Relaxed surfaces of In8CGe7O28 (P1)

Miller indices refer to the conventional cell with roughly a = 5.5 Å, b = 11.0 Å, c = 9.7 Å, alpha = 97.0°, beta = 97.0°, gamma = 106.3°. A slab's termination, or an adsorbate's site, needn't be the most stable one. Unless it was free, the lattice is the bulk crystal's, which may come from another functional.

A (010) slab (1 C, 7 Ge, 8 In and 28 O atoms), relaxed in r2SCAN with the first 16 atoms held:
44
Lattice="5.4741 0 0 -1.2157 9.631 0 0 0 23.8748" pbc="T T F"
Ge 1.588 7.539 10.511
Ge 2.206 2.67 10.762
In 4.746 0.663 11.006
In 4.302 5.547 11.016
O 1.784 9.081 11.25
O 2.687 4.219 11.506
O 0.639 6.487 11.526
O 1.071 1.565 11.583
O 3.489 1.856 12.335
O -0.23 4.252 12.546
O 4.311 8.876 12.563
O 3.253 6.829 12.705
In 2.006 0.151 12.981
In 1.628 5.281 13.006
Ge 4.208 3.102 13.364
C 3.614 7.968 13.41
O 4.217 7.766 7.057
O 4.985 2.863 7.15
O 2.171 0.245 7.314
O 1.645 4.95 7.396
In 3.816 1.341 7.864
In 3.181 6.197 7.891
Ge -0.233 8.811 8.038
Ge 0.395 3.992 8.17
O 4.614 5.017 8.929
O 5.248 0.131 8.958
O 0.653 7.66 9.043
O 1.017 3.141 9.554
O 3.511 1.991 9.812
O 3.074 6.871 9.916
O 2.452 8.555 13.947
O 2.905 3.945 14.186
O -0.273 2.242 14.483
O -0.937 7.77 14.468
O 1.939 0.728 15.038
O 0.898 5.548 15.009
Ge -0.268 6.689 15.729
Ge 0.602 1.611 15.852
In 2.172 9.086 15.968
In 2.407 4.501 16.11
O 3.895 5.86 16.545
O 4.956 0.551 16.687
O 0.79 7.722 16.669
O 1.367 2.877 16.8

A (12-2) slab (4 C, 28 Ge, 32 In and 112 O atoms), relaxed in r2SCAN with the first 78 atoms held:
176
Lattice="13.6922 0 0 2.5057 13.4684 0 0 0 26.697" pbc="T T F"
O 6.955 2.036 11.175
O 3.314 6.589 11.244
O 9.794 6.662 11.183
O 8.284 8.459 11.25
O 15.14 8.779 11.22
O 4.465 13.222 11.235
O 11.311 13.311 11.196
O 13.858 2.016 11.259
O 14.073 6.13 11.473
O 15.258 12.838 11.584
O 8.556 12.76 11.744
Ge 0.449 0.395 11.844
O 12.033 4.426 11.845
O 7.603 6.322 11.823
Ge 1.768 7.168 11.83
C 8.66 7.22 11.839
Ge 7.321 0.48 11.902
Ge 5.116 10.056 11.925
In 15.351 10.734 11.938
In 7.446 3.971 12.032
In 14.127 4.005 11.974
In 11.82 6.523 12.013
In 5.359 6.582 11.981
In 8.576 10.51 12.031
In 6.467 13.266 12.009
In 13.241 13.315 11.975
Ge 10.809 3.247 12.118
O 13.266 11.108 12.088
O 5.364 4.471 12.192
Ge 11.98 9.943 12.188
O 6.499 11.105 12.167
Ge 3.932 3.413 12.313
O 3.635 10.69 12.58
O 4.29 1.739 12.75
O 5.475 8.514 12.66
O 9.395 3.982 12.824
O 2.348 4.056 12.822
O 10.523 10.677 12.815
O 11.297 1.754 12.871
O 12.383 8.356 12.859
O 9.143 7.516 13.133
O 0.468 0.203 13.573
O 7.505 0.861 13.564
O 1.694 7.06 13.558
O 7.205 4.153 14.226
O 13.685 4.225 14.164
O 12.175 6.023 14.231
O 5.339 6.342 14.201
O 8.356 10.785 14.216
O 15.202 10.875 14.177
O 6.562 13.047 14.241
O 13.351 13.068 14.156
O 4.272 3.693 14.455
O 5.456 10.401 14.565
O 12.447 10.323 14.725
O 2.232 1.989 14.826
O 11.494 3.885 14.805
Ge 5.659 4.731 14.812
C 12.551 4.783 14.821
Ge 6.846 11.426 14.825
Ge 9.007 7.62 14.906
In 5.549 8.298 14.919
Ge 13.717 11.512 14.883
In 11.337 1.534 15.013
In 4.326 1.568 14.955
In 2.019 4.087 14.994
In 9.25 4.146 14.962
In 12.467 8.074 15.012
In 10.358 10.83 14.991
In 3.44 10.879 14.956
Ge 1.008 0.81 15.1
O 3.465 8.672 15.07
O 10.39 8.668 15.148
O 9.255 2.035 15.174
Ge 2.178 7.507 15.169
Ge 7.823 0.976 15.294
O 9.366 6.077 15.641
O 7.526 8.253 15.562
O 13.646 12.444 7.591
O 6.53 4.331 7.729
O 11.89 2.356 8.204
O 10.116 4.523 8.24
O 3.231 4.556 8.272
O 13.065 9.013 8.344
O 6.425 9.813 8.305
O 8.993 1.816 8.353
O 3.244 8.406 8.452
O 10.168 8.481 8.484
O 11.031 11.221 8.543
O 2.126 1.853 8.592
O 4.949 2.058 8.62
O 8.023 6.81 8.633
O 4.735 11.197 8.736
In 11.835 13.127 8.688
Ge 10.357 2.903 8.808
O 0.084 0.034 8.882
O 7.018 0.089 8.933
In 6.968 2.507 8.869
O 14.903 6.779 8.88
In 15.051 9.017 8.888
Ge 11.553 9.62 8.899
Ge 14.721 12.545 8.936
In 13.709 2.193 9.03
Ge 3.55 3.004 8.952
Ge 6.865 5.474 8.963
In 10.088 6.365 9.02
In 3.489 6.466 8.961
In 8.159 8.848 9.102
C 5.488 10.236 9.051
In 4.707 13.274 9.09
Ge 13.685 5.852 9.589
O 15.227 10.995 9.663
Ge 8.38 12.542 9.656
O 14.02 4.162 9.753
O 5.515 6.312 9.768
O 12.07 6.434 9.819
O 6.71 13.014 9.835
O 11.04 0.011 9.911
O 8.528 10.818 9.917
O 7.673 4.289 10.021
O 5.315 9.582 10.199
O 10.225 2.728 10.571
O 3.305 3.127 10.695
O 11.418 9.342 10.662
O 14.414 8.212 15.849
O 10.658 12.802 15.847
O 6.265 1.536 15.921
O 13.303 1.472 15.925
O 2.538 5.93 15.896
O 3.988 12.77 15.877
O 13.064 5.14 16.091
O 5.75 4.686 16.543
O 7.126 11.746 16.501
O 14.273 11.771 16.502
O 10.89 1.283 17.012
O 5.316 8.125 16.986
O 3.898 1.778 17.194
O 2.46 3.51 17.221
O 9.205 3.786 17.224
O 12.175 8.329 17.206
O 10.374 10.576 17.171
Ge 10.546 8.874 17.336
O 3.632 10.52 17.273
C 2.691 2.246 17.485
O 1.794 1.471 17.911
Ge 12.844 5.081 17.882
In 9.352 5.758 17.859
O 8.234 1.26 17.985
In 6.075 1.658 18.033
Ge 9.734 2.247 17.991
In 2.609 5.746 18.014
O 2.657 7.928 18.045
O 9.295 7.912 17.985
In 14.267 8.411 17.967
Ge 4.114 8.964 18.015
In 3.996 12.51 17.983
In 10.778 12.581 17.981
In 12.615 1.69 18.176
Ge 7.294 11.78 18.246
Ge 14.184 11.837 18.25
Ge 5.911 4.991 18.259
O 14.218 6.232 18.31
In 6.957 8.396 18.323
O 13.414 3.553 18.433
O 11.339 5.756 18.391
O 7.281 6.17 18.468
O 8.662 12.997 18.467
O 15.594 13.015 18.549
O 7.861 10.221 18.737
O 12.627 12.383 18.804
O 4.409 5.599 18.891
O 14.474 10.226 18.856
O 5.821 12.453 18.886
O 6.282 3.433 18.961
O 10.826 2.383 19.31
O 5.176 9.036 19.376

A (011) slab (2 C, 14 Ge, 16 In and 56 O atoms), relaxed in r2SCAN with the first 40 atoms held:
88
Lattice="5.4741 0 0 1.7822 15.4814 0 0 0 26.4826" pbc="T T F"
In 4.746 2.905 11.039
O 3.443 4.691 10.958
In 5.598 10.662 11.018
O 4.219 12.464 10.952
O 5.527 0.809 11.235
Ge 5.696 7.211 11.21
C 6.612 15.048 11.25
O 1.176 8.692 11.288
O 1.089 5.851 11.792
O 2.053 14.165 11.863
O 1.899 11.162 11.978
O 1.071 3.183 12.073
Ge 2.876 12.598 12.061
O 5.472 15.109 12.099
In 2.006 1.197 12.154
Ge 2.206 4.553 12.211
O 4.347 7.332 12.328
In 2.97 9.045 12.281
O 3.489 2.892 12.825
O 4.403 10.51 12.781
O 3.524 12.917 13.658
O 2.687 5.197 13.805
O 2.051 0.438 14.107
In 5.192 14.222 14.108
In 4.302 6.508 14.337
O 3.009 8.23 14.303
Ge 4.208 3.119 14.426
O 6.117 9.428 14.371
Ge 5.076 10.822 14.361
O 5.144 1.662 14.464
O 6.103 12.235 14.457
O 5.244 4.52 14.595
Ge 0.693 0.487 15.24
O 6.113 6.859 15.347
Ge 1.588 8.321 15.306
O 6.928 14.55 15.253
In 2.454 12.623 15.519
O 2.93 3.156 15.625
In 1.628 4.971 15.629
O 3.835 10.855 15.589
O 5.238 5.301 7.173
O 6.177 13.246 7.364
O 1.814 2.597 7.59
O 5.156 8.894 7.558
O 2.678 10.434 7.636
O 4.402 1.2 7.752
In 0.841 7.188 7.8
Ge 0.845 4.036 7.931
Ge 1.747 11.869 8.044
In 1.838 14.989 8.106
O 2.013 5.283 8.23
O 2.75 7.683 8.371
Ge 2.866 1.463 8.531
Ge 3.687 9.165 8.473
O 2.909 13.071 8.482
O 3.822 15.393 8.479
In 3.839 5.454 8.986
In 4.787 13.37 9.129
O 5.157 3.706 9.189
O 5.971 11.498 9.193
O 5.215 6.876 9.587
O 6.264 14.68 9.984
O 2.96 1.895 10.245
O 3.951 9.495 10.211
O 4.036 13.975 16.218
O 3.352 6.172 16.386
O 1.052 1.188 16.796
O 1.531 11.517 16.957
O 1.883 8.536 17.052
O 1.33 4.24 17.481
C 3.637 6.728 17.525
In 2.67 2.37 17.586
O 4.628 7.533 17.563
In 3.089 10.268 17.724
Ge 4.394 14.341 17.921
O 3.576 0.386 17.975
In 0.949 6.992 18.394
O 4.928 10.22 18.475
Ge 6.094 11.504 18.515
In 5.51 0.804 18.629
O 4.406 2.888 18.591
O 2.951 6.494 18.57
O 5.379 13.114 18.71
O 2.943 14.599 18.85
Ge 5.828 3.864 18.907
O 1.335 2.423 19.357
O 1.955 10.863 19.42
O 5.676 5.461 19.583

A (11-1) slab (3 C, 21 Ge, 24 In and 84 O atoms), relaxed in r2SCAN with the first 54 atoms held:
132
Lattice="10.5304 0 0 -5.082 12.5694 0 0 0 27.5082" pbc="T T F"
Ge 0.465 6.074 11.411
O 5.985 9.957 11.436
O 9.757 0.434 11.617
O 1.644 1.569 11.745
O 6.672 3.819 11.74
O 2.077 6.795 11.672
O -1.126 10.226 11.711
O 6.993 7.894 11.932
O 4.693 8.09 11.895
O 2.983 10.756 11.922
O 4.492 1.475 12.029
O 0.288 4.429 12.03
Ge 3.057 2.483 12.214
In 3.944 5.864 12.179
C 5.881 8.748 12.181
In -4.021 11.985 12.152
Ge 6.883 4.485 13.323
In -1.919 7.448 13.344
In 6.068 1.181 13.355
O -2.158 5.347 13.367
Ge -1.028 10.759 13.365
O -0.852 2.562 13.499
O 5.537 5.575 13.523
O 0.24 6.54 13.536
O 1.918 8.864 13.469
O 6.032 9.097 13.541
O -2.392 11.846 13.479
O 7.945 0.257 13.622
O 0.467 11.616 13.595
O 2.847 3.02 13.83
In -0.343 4.526 14.148
In 2.363 10.808 14.106
O -4.781 12.565 14.148
Ge 9.402 1.001 14.233
O 3.141 6.36 14.182
Ge 1.67 7.309 14.238
O -1.211 9.217 14.216
O 6.778 3.028 14.27
Ge 5.428 9.442 15.18
O 4.011 10.441 15.319
O 5.496 1.186 15.478
O 1.21 4.29 15.533
In 4.834 6.026 15.504
In -3.126 12.295 15.49
Ge 2.679 3.279 15.565
O -2.332 7.162 15.59
O 4.291 4.001 15.826
O -3.641 10.208 15.771
O 8.886 1.024 15.894
O 1.088 7.432 15.865
O -1.224 11.344 15.899
O 6.907 5.296 16.049
O -1.324 5.1 16.086
O 5.197 7.961 16.076
O 9.774 0.682 7.067
O 1.114 6.681 7.066
O -0.54 4.369 7.299
O 5.672 11.266 7.331
C -4.803 12.523 7.311
O 1.441 0.566 7.518
O 4.357 5.894 7.803
Ge 0.884 5.156 7.915
In -0.813 2.544 8.032
O 2.13 4.002 8.147
In 1.375 7.881 8.623
Ge 4.713 7.058 9.011
O 6.048 8.258 9.018
In 3.93 4.181 9.113
O -1.634 9.096 9.17
Ge 1.874 0.934 9.261
O 3.392 1.756 9.302
O 5.802 3.077 9.286
O 3.341 8.192 9.314
In 5.636 10.347 9.288
O 7.536 5.54 9.444
O 3.85 11.415 9.446
O -0.301 11.714 9.361
O 0.53 2.043 9.485
O 0.627 6.015 9.572
O 8.612 2.948 9.846
In 5.233 1.044 10.001
Ge 7.156 3.977 10.045
In -2.628 7.481 9.988
Ge -0.575 10.166 10.044
O -3.508 11.932 10.023
O 0.99 9.264 10.059
O 4.825 5.862 10.323
Ge 3.284 12.152 10.91
O 6.986 0.666 11.052
In -0.318 2.513 11.349
O 3.317 3.962 11.306
In 2.726 8.837 11.322
O -0.999 7.092 11.4
O 1.573 11.111 16.121
O 2.426 1.669 16.224
In 6.215 3.05 16.346
In -1.516 9.041 16.299
C 8.097 5.959 16.377
Ge 0.224 12.249 16.371
In 3.19 10.897 17.408
In 0.292 4.645 17.467
O -3.933 12.288 17.471
Ge 8.939 1.541 17.594
O 3.97 5.995 17.555
Ge 1.27 7.793 17.576
O -2.263 6.369 17.685
Ge -3.945 10.589 17.702
O 7.621 2.634 17.843
O -0.062 8.937 17.814
O -0.105 2.502 17.973
O 2.279 3.758 18.019
O 2.705 8.767 17.983
O 5.436 0.024 18.056
O 5.025 3.201 18.066
O -2.565 9.679 18.128
O 5.038 9.971 18.107
In 4.623 7.842 18.235
In 1.851 1.67 18.289
O 8.818 0.012 18.416
O 1.011 6.32 18.424
Ge 3.851 4.477 18.5
Ge 7.59 6.471 19.401
O 6.156 7.455 19.427
O 3.003 0.687 19.572
Ge 4.687 0.206 19.67
In -1.127 9.344 19.67
In 6.113 3.301 19.867
O 7.49 4.847 20
O 4.347 4.585 20.14
O -1.703 7.479 20.161
O -0.42 11.111 20.311
O 5.698 1.368 20.488
